Relaxed structures from a DFT study of Sb on Si's site at the 90° Shockley partial in Si (Fd-3m)

They can include metastable forms and reference structures, such as a clean host or a free molecule. Learned potentials proposed many of the starting structures, and made any amorphous part.

The defect in the dipole's cell (SbSi575, charge +1), relaxed in r2SCAN:
576
Lattice="18.8433 -18.9121 -0.0004 21.0148 18.9121 -0.0003 0 0 15.3992" pbc="T T T"
Si 16.465 -12.982 0.047
Si 23.085 -12.991 0.045
Si 18.68 -12.196 0.04
Si 25.257 -12.158 0.035
Si 11.931 -9.838 0.033
Si 14.172 -9.042 -0.001
Si 9.705 -5.784 0.049
Si 30.705 5.849 0.029
Si 32.955 6.674 0.044
Si 26.251 9.064 0
Si 28.49 9.865 0.033
Si 15.17 12.165 0.036
Si 21.754 12.212 0.041
Si 17.345 12.993 0.043
Si 21.013 -16.151 0.105
Si 16.59 -15.342 0.086
Si 7.474 -6.649 0.054
Si 9.696 -3.368 0.069
Si 31.772 -2.915 0.117
Si 5.068 -2.746 0.112
Si 35.404 2.751 0.078
Si 8.648 2.897 0.128
Si 4.345 3.569 0.104
Si 23.968 13.001 0.051
Si 17.252 15.344 0.097
Si 23.872 15.36 0.097
Si 19.425 16.158 0.105
Si 37.958 -0.396 0.198
Si 2.485 0.404 0.199
Si 4.742 -0.391 0.265
Si 35.699 0.394 0.258
Si 31.318 -0.643 0.516
Si 9.091 0.62 0.534
Si 29.054 -0.618 1.42
Si 11.36 0.628 1.422
Si 15.743 -0.395 1.687
Si 22.411 -0.385 1.748
Si 18.005 0.395 1.748
Si 24.673 0.406 1.686
Si 26.369 -5.926 1.839
Si 26.429 -3.587 1.799
Si 13.149 -3.471 1.823
Si 19.9 -3.538 1.822
Si 28.645 -2.903 1.78
Si 15.449 -2.74 1.816
Si 22.136 -2.734 1.811
Si 18.283 2.744 1.811
Si 24.96 2.752 1.815
Si 11.776 2.91 1.782
Si 27.257 3.495 1.821
Si 13.99 3.595 1.799
Si 20.517 3.552 1.822
Si 14.053 5.933 1.839
Si 15.303 -9.82 1.93
Si 21.949 -9.842 1.916
Si 28.52 -9.799 1.862
Si 17.535 -9.045 1.917
Si 24.144 -9.037 1.905
Si 30.738 -6.791 1.857
Si 17.563 -6.684 1.874
Si 24.163 -6.693 1.862
Si 13.085 -5.851 1.879
Si 19.795 -5.896 1.864
Si 20.627 5.91 1.863
Si 27.325 5.873 1.878
Si 16.258 6.702 1.862
Si 22.859 6.704 1.873
Si 9.687 6.797 1.858
Si 16.281 9.045 1.905
Si 22.895 9.066 1.917
Si 11.904 9.805 1.862
Si 18.477 9.852 1.916
Si 25.126 9.852 1.93
Si 17.708 -16.143 2.03
Si 19.903 -15.346 2.023
Si 13.11 -12.969 1.985
Si 19.791 -12.991 1.973
Si 15.343 -12.186 1.97
Si 21.988 -12.196 1.963
Si 10.813 -9.02 1.96
Si 10.827 -6.615 1.962
Si 32.918 -5.988 1.967
Si 6.317 -5.882 1.984
Si 32.862 -3.655 2.036
Si 6.245 -3.51 2.024
Si 35.004 -2.788 2.038
Si 8.466 -2.647 2.031
Sb 31.96 2.65 2.012
Si 5.441 2.769 2.039
Si 34.374 3.593 2.025
Si 7.569 3.661 2.041
Si 7.509 5.992 1.967
Si 29.582 6.639 1.961
Si 29.607 9.045 1.96
Si 18.443 12.205 1.964
Si 25.106 12.222 1.97
Si 20.64 13.002 1.973
Si 20.538 15.357 2.023
Si 22.734 16.152 2.03
Si 1.417 -0.4 2.118
Si 39.024 0.409 2.118
Si 34.672 -0.444 2.218
Si 5.807 0.423 2.213
Si 8.087 -0.31 2.394
Si 32.364 0.112 2.423
Si 12.374 -0.304 3.417
Si 28.041 0.307 3.421
Si 25.745 -0.398 3.588
Si 14.668 0.406 3.587
Si 29.645 -3.754 3.732
Si 16.551 -3.537 3.747
Si 23.2 -3.53 3.74
Si 18.813 -2.749 3.743
Si 25.422 -2.742 3.716
Si 12.025 -2.645 3.74
Si 19.081 -0.399 3.679
Si 21.336 0.41 3.679
Si 14.996 2.749 3.715
Si 21.602 2.761 3.743
Si 17.218 3.539 3.739
Si 23.862 3.552 3.748
Si 10.774 3.757 3.733
Si 18.642 -9.836 3.848
Si 25.226 -9.824 3.834
Si 27.423 -9.052 3.789
Si 20.857 -9.045 3.836
Si 14.198 -6.663 3.809
Si 20.885 -6.687 3.793
Si 27.423 -6.732 3.769
Si 29.643 -6.059 3.77
Si 16.454 -5.899 3.794
Si 23.099 -5.886 3.782
Si 28.344 2.653 3.754
Si 17.322 5.895 3.782
Si 23.964 5.915 3.794
Si 10.78 6.062 3.771
Si 12.999 6.738 3.769
Si 19.536 6.7 3.793
Si 26.217 6.684 3.81
Si 13.002 9.058 3.789
Si 19.57 9.058 3.836
Si 15.199 9.831 3.835
Si 21.784 9.853 3.847
Si 16.466 -12.981 3.905
Si 23.086 -12.99 3.895
Si 18.681 -12.196 3.893
Si 25.258 -12.158 3.885
Si 11.93 -9.84 3.885
Si 14.172 -9.043 3.852
Si 7.474 -6.649 3.904
Si 9.705 -5.784 3.899
Si 9.696 -3.368 3.919
Si 30.706 5.837 3.912
Si 32.953 6.671 3.913
Si 26.251 9.064 3.851
Si 28.49 9.865 3.885
Si 15.171 12.164 3.887
Si 21.754 12.212 3.892
Si 17.346 12.992 3.898
Si 23.968 13.001 3.901
Si 23.872 15.36 3.947
Si 21.013 -16.151 3.957
Si 16.591 -15.34 3.957
Si 31.779 -2.916 3.986
Si 5.068 -2.746 3.962
Si 2.485 0.404 4.05
Si 35.405 2.753 3.997
Si 8.648 2.897 3.978
Si 4.345 3.57 3.954
Si 17.252 15.342 3.96
Si 19.425 16.158 3.958
Si 4.742 -0.391 4.115
Si 37.961 -0.396 4.053
Si 35.705 0.394 4.125
Si 30.627 3.435 4.064
Si 31.317 -0.649 4.435
Si 9.091 0.62 4.384
Si 29.041 -0.628 5.281
Si 11.36 0.628 5.272
Si 15.743 -0.395 5.536
Si 24.672 0.406 5.539
Si 26.426 -3.591 5.649
Si 28.641 -2.912 5.634
Si 22.41 -0.386 5.598
Si 18.005 0.395 5.598
Si 11.776 2.91 5.631
Si 13.99 3.595 5.648
Si 28.52 -9.799 5.712
Si 30.738 -6.791 5.708
Si 17.56 -6.688 5.724
Si 24.162 -6.694 5.712
Si 13.085 -5.851 5.729
Si 19.793 -5.899 5.714
Si 26.368 -5.928 5.689
Si 13.149 -3.471 5.672
Si 19.899 -3.54 5.672
Si 15.449 -2.74 5.666
Si 22.135 -2.735 5.661
Si 18.282 2.744 5.66
Si 24.953 2.752 5.671
Si 27.246 3.492 5.689
Si 20.517 3.552 5.672
Si 14.053 5.933 5.689
Si 20.627 5.91 5.713
Si 27.328 5.872 5.731
Si 16.258 6.702 5.712
Si 22.858 6.704 5.724
Si 9.687 6.798 5.707
Si 11.904 9.806 5.712
Si 13.097 -13.009 5.84
Si 19.792 -12.99 5.824
Si 15.325 -12.203 5.822
Si 21.989 -12.196 5.814
Si 15.297 -9.833 5.781
Si 21.948 -9.842 5.766
Si 17.529 -9.051 5.768
Si 10.813 -9.019 5.813
Si 24.144 -9.037 5.755
Si 10.827 -6.615 5.812
Si 32.919 -5.993 5.82
Si 6.317 -5.882 5.834
Si 7.509 5.993 5.817
Si 29.583 6.651 5.827
Si 16.281 9.045 5.755
Si 22.895 9.067 5.767
Si 29.605 9.052 5.815
Si 18.477 9.851 5.767
Si 25.126 9.852 5.781
Si 18.444 12.204 5.816
Si 25.105 12.222 5.82
Si 20.64 13.002 5.824
Si 17.714 -16.142 5.89
Si 19.906 -15.345 5.877
Si 32.865 -3.664 5.899
Si 6.245 -3.51 5.873
Si 34.99 -2.765 5.89
Si 8.466 -2.647 5.88
Si 31.965 2.655 5.919
Si 5.441 2.77 5.889
Si 34.184 3.533 5.879
Si 7.569 3.661 5.891
Si 20.538 15.358 5.875
Si 22.734 16.153 5.88
Si 1.417 -0.4 5.97
Si 39.025 0.41 5.972
Si 34.626 -0.417 6.069
Si 5.808 0.423 6.063
Si 8.087 -0.309 6.243
Si 32.345 0.314 6.26
Si 12.374 -0.303 7.266
Si 28.039 0.314 7.274
Si 25.746 -0.397 7.439
Si 14.668 0.406 7.436
Si 19.08 -0.399 7.529
Si 21.335 0.409 7.529
Si 27.423 -9.05 7.639
Si 20.884 -6.689 7.643
Si 27.424 -6.731 7.619
Si 29.644 -6.056 7.621
Si 16.453 -5.9 7.644
Si 23.098 -5.886 7.632
Si 29.65 -3.751 7.585
Si 16.551 -3.537 7.597
Si 23.2 -3.53 7.59
Si 18.812 -2.75 7.593
Si 25.422 -2.741 7.566
Si 12.025 -2.645 7.589
Si 14.996 2.749 7.565
Si 28.39 2.656 7.592
Si 21.599 2.761 7.595
Si 17.217 3.539 7.589
Si 23.857 3.552 7.6
Si 10.774 3.758 7.582
Si 17.322 5.895 7.632
Si 23.964 5.915 7.644
Si 10.78 6.062 7.62
Si 12.998 6.738 7.619
Si 19.535 6.7 7.643
Si 13.002 9.058 7.639
Si 23.086 -12.99 7.745
Si 18.675 -12.199 7.742
Si 25.258 -12.157 7.735
Si 11.93 -9.843 7.735
Si 18.64 -9.839 7.697
Si 25.226 -9.824 7.684
Si 14.17 -9.044 7.701
Si 20.855 -9.047 7.686
Si 14.198 -6.664 7.658
Si 9.705 -5.783 7.749
Si 26.217 6.684 7.66
Si 19.57 9.058 7.687
Si 26.251 9.064 7.701
Si 15.199 9.83 7.686
Si 21.784 9.853 7.697
Si 28.488 9.869 7.738
Si 15.172 12.163 7.739
Si 21.754 12.213 7.742
Si 17.343 12.999 7.746
Si 21.015 -16.151 7.809
Si 16.56 -15.346 7.797
Si 16.46 -12.987 7.752
Si 7.473 -6.646 7.755
Si 9.696 -3.368 7.769
Si 31.776 -2.892 7.829
Si 5.068 -2.745 7.811
Si 35.363 2.757 7.815
Si 8.649 2.898 7.828
Si 30.719 3.387 7.786
Si 4.346 3.57 7.805
Si 30.717 5.804 7.751
Si 32.948 6.67 7.756
Si 23.968 13.001 7.751
Si 17.245 15.351 7.806
Si 23.872 15.36 7.797
Si 19.421 16.161 7.807
Si 37.949 -0.394 7.9
Si 2.485 0.404 7.901
Si 4.742 -0.39 7.965
Si 35.692 0.401 7.968
Si 31.332 -0.614 8.245
Si 9.091 0.62 8.233
Si 29.06 -0.621 9.124
Si 11.361 0.628 9.122
Si 15.742 -0.395 9.386
Si 22.41 -0.386 9.448
Si 18.004 0.395 9.448
Si 24.671 0.406 9.387
Si 26.369 -5.925 9.539
Si 26.43 -3.587 9.499
Si 13.149 -3.471 9.522
Si 19.899 -3.54 9.522
Si 28.645 -2.903 9.482
Si 15.449 -2.74 9.515
Si 22.135 -2.735 9.511
Si 18.28 2.744 9.51
Si 24.964 2.752 9.514
Si 11.776 2.91 9.481
Si 27.264 3.487 9.521
Si 13.99 3.595 9.498
Si 20.513 3.552 9.522
Si 14.053 5.933 9.539
Si 15.296 -9.835 9.63
Si 21.948 -9.843 9.616
Si 28.521 -9.798 9.561
Si 17.528 -9.052 9.617
Si 24.144 -9.037 9.604
Si 30.739 -6.79 9.557
Si 17.559 -6.689 9.573
Si 24.163 -6.693 9.562
Si 13.085 -5.851 9.579
Si 19.792 -5.899 9.563
Si 20.626 5.91 9.563
Si 27.333 5.868 9.577
Si 16.258 6.701 9.562
Si 22.857 6.705 9.573
Si 9.687 6.798 9.557
Si 16.282 9.044 9.605
Si 22.895 9.067 9.617
Si 11.904 9.806 9.562
Si 18.477 9.853 9.616
Si 25.125 9.854 9.629
Si 17.699 -16.141 9.729
Si 19.896 -15.347 9.722
Si 13.094 -13.013 9.684
Si 19.79 -12.992 9.672
Si 15.321 -12.206 9.67
Si 21.987 -12.196 9.663
Si 10.813 -9.019 9.66
Si 10.827 -6.615 9.661
Si 32.917 -5.986 9.667
Si 6.316 -5.878 9.684
Si 32.859 -3.654 9.74
Si 6.245 -3.508 9.723
Si 34.987 -2.761 9.739
Si 8.467 -2.646 9.73
Si 31.961 2.657 9.728
Si 5.444 2.77 9.739
Si 34.181 3.527 9.723
Si 7.571 3.662 9.74
Si 7.509 5.993 9.666
Si 29.59 6.638 9.66
Si 29.608 9.043 9.66
Si 18.442 12.207 9.664
Si 25.105 12.224 9.669
Si 20.639 13.004 9.673
Si 20.536 15.359 9.723
Si 22.732 16.153 9.73
Si 1.413 -0.399 9.818
Si 39.019 0.411 9.818
Si 34.621 -0.414 9.915
Si 5.808 0.423 9.913
Si 8.088 -0.309 10.093
Si 32.341 0.32 10.099
Si 12.374 -0.303 11.116
Si 28.042 0.313 11.116
Si 25.748 -0.397 11.285
Si 14.668 0.406 11.286
Si 29.649 -3.75 11.432
Si 16.551 -3.538 11.446
Si 23.2 -3.53 11.439
Si 18.812 -2.75 11.443
Si 25.422 -2.74 11.415
Si 12.025 -2.644 11.439
Si 19.079 -0.399 11.379
Si 21.334 0.409 11.378
Si 14.996 2.749 11.415
Si 28.389 2.655 11.433
Si 21.598 2.761 11.441
Si 17.217 3.539 11.44
Si 23.856 3.553 11.44
Si 10.774 3.757 11.432
Si 18.64 -9.839 11.546
Si 25.226 -9.824 11.534
Si 14.17 -9.044 11.55
Si 20.855 -9.047 11.535
Si 27.423 -9.05 11.488
Si 14.198 -6.664 11.508
Si 20.884 -6.689 11.493
Si 27.424 -6.73 11.468
Si 29.644 -6.055 11.47
Si 16.453 -5.9 11.493
Si 23.099 -5.886 11.481
Si 17.322 5.895 11.482
Si 23.963 5.915 11.491
Si 10.78 6.062 11.47
Si 12.998 6.738 11.469
Si 19.535 6.7 11.493
Si 26.216 6.685 11.503
Si 13.002 9.058 11.489
Si 19.57 9.058 11.535
Si 26.251 9.065 11.548
Si 15.199 9.831 11.534
Si 21.784 9.853 11.547
Si 16.561 -15.346 11.645
Si 16.46 -12.986 11.599
Si 23.086 -12.99 11.594
Si 18.675 -12.199 11.591
Si 25.258 -12.157 11.585
Si 11.93 -9.843 11.583
Si 7.473 -6.645 11.601
Si 9.705 -5.783 11.597
Si 9.696 -3.367 11.619
Si 30.719 3.386 11.598
Si 30.717 5.804 11.593
Si 32.948 6.671 11.599
Si 28.488 9.871 11.578
Si 15.171 12.163 11.584
Si 21.754 12.213 11.591
Si 17.342 12.999 11.595
Si 23.968 13.001 11.6
Si 23.872 15.36 11.646
Si 21.015 -16.151 11.652
Si 31.776 -2.89 11.675
Si 5.068 -2.745 11.661
Si 37.949 -0.394 11.749
Si 2.485 0.404 11.748
Si 35.364 2.757 11.658
Si 8.649 2.897 11.678
Si 4.346 3.57 11.652
Si 17.244 15.352 11.653
Si 19.42 16.161 11.656
Si 4.741 -0.39 11.814
Si 35.691 0.402 11.813
Si 31.333 -0.613 12.088
Si 9.091 0.62 12.084
Si 29.06 -0.622 12.968
Si 11.361 0.628 12.972
Si 15.743 -0.395 13.236
Si 24.671 0.405 13.233
Si 26.429 -3.588 13.347
Si 28.644 -2.904 13.33
Si 22.409 -0.386 13.296
Si 18.005 0.395 13.298
Si 11.776 2.91 13.332
Si 27.243 3.494 13.348
Si 13.99 3.595 13.349
Si 28.52 -9.799 13.411
Si 30.737 -6.791 13.406
Si 17.56 -6.688 13.423
Si 24.163 -6.693 13.411
Si 13.086 -5.85 13.428
Si 19.793 -5.899 13.413
Si 26.369 -5.926 13.388
Si 13.149 -3.47 13.372
Si 19.899 -3.54 13.372
Si 15.449 -2.74 13.365
Si 22.135 -2.735 13.36
Si 18.282 2.744 13.361
Si 24.952 2.752 13.357
Si 20.516 3.552 13.371
Si 14.053 5.933 13.389
Si 20.627 5.91 13.413
Si 27.327 5.874 13.423
Si 16.258 6.702 13.412
Si 22.858 6.704 13.422
Si 9.687 6.797 13.407
Si 11.904 9.805 13.411
Si 13.097 -13.008 13.527
Si 19.792 -12.99 13.52
Si 15.325 -12.203 13.517
Si 21.988 -12.196 13.512
Si 15.297 -9.833 13.479
Si 21.948 -9.842 13.465
Si 17.529 -9.051 13.466
Si 10.814 -9.018 13.507
Si 24.144 -9.037 13.454
Si 10.828 -6.614 13.51
Si 32.918 -5.991 13.514
Si 6.317 -5.882 13.534
Si 31.966 2.65 13.536
Si 7.509 5.992 13.516
Si 29.58 6.656 13.489
Si 16.281 9.045 13.454
Si 22.895 9.067 13.466
Si 29.604 9.055 13.503
Si 18.477 9.851 13.465
Si 25.126 9.852 13.479
Si 18.443 12.205 13.511
Si 25.106 12.223 13.519
Si 20.639 13.003 13.522
Si 17.714 -16.142 13.569
Si 19.906 -15.345 13.568
Si 32.86 -3.661 13.581
Si 6.245 -3.51 13.573
Si 34.987 -2.765 13.589
Si 8.466 -2.647 13.58
Si 5.441 2.769 13.588
Si 34.184 3.533 13.566
Si 7.569 3.661 13.59
Si 20.538 15.358 13.571
Si 22.734 16.153 13.579
Si 1.416 -0.4 13.667
Si 39.023 0.41 13.665
Si 34.624 -0.416 13.76
Si 5.808 0.423 13.763
Si 8.087 -0.31 13.943
Si 32.344 0.316 13.946
Si 12.374 -0.304 14.966
Si 28.038 0.306 14.959
Si 25.744 -0.398 15.134
Si 14.668 0.406 15.136
Si 19.081 -0.399 15.229
Si 21.336 0.41 15.228
Si 27.421 -9.053 15.338
Si 20.885 -6.688 15.342
Si 27.421 -6.734 15.318
Si 29.64 -6.063 15.319
Si 16.454 -5.899 15.343
Si 23.099 -5.886 15.331
Si 29.641 -3.76 15.28
Si 16.552 -3.536 15.296
Si 23.2 -3.53 15.289
Si 18.813 -2.749 15.293
Si 25.422 -2.742 15.264
Si 12.025 -2.645 15.289
Si 14.996 2.749 15.265
Si 28.336 2.654 15.268
Si 21.602 2.761 15.292
Si 17.218 3.539 15.289
Si 30.623 3.454 15.297
Si 23.862 3.552 15.294
Si 10.774 3.757 15.282
Si 17.322 5.895 15.332
Si 23.964 5.915 15.342
Si 10.78 6.062 15.32
Si 12.998 6.738 15.318
Si 19.536 6.7 15.342
Si 13.002 9.058 15.338
Si 18.642 -9.837 15.396
Si 25.225 -9.825 15.384
Si 20.857 -9.046 15.385
Si 14.199 -6.662 15.357
Si 26.216 6.684 15.354
Si 19.57 9.058 15.385
Si 15.198 9.832 15.384
Si 21.784 9.853 15.397
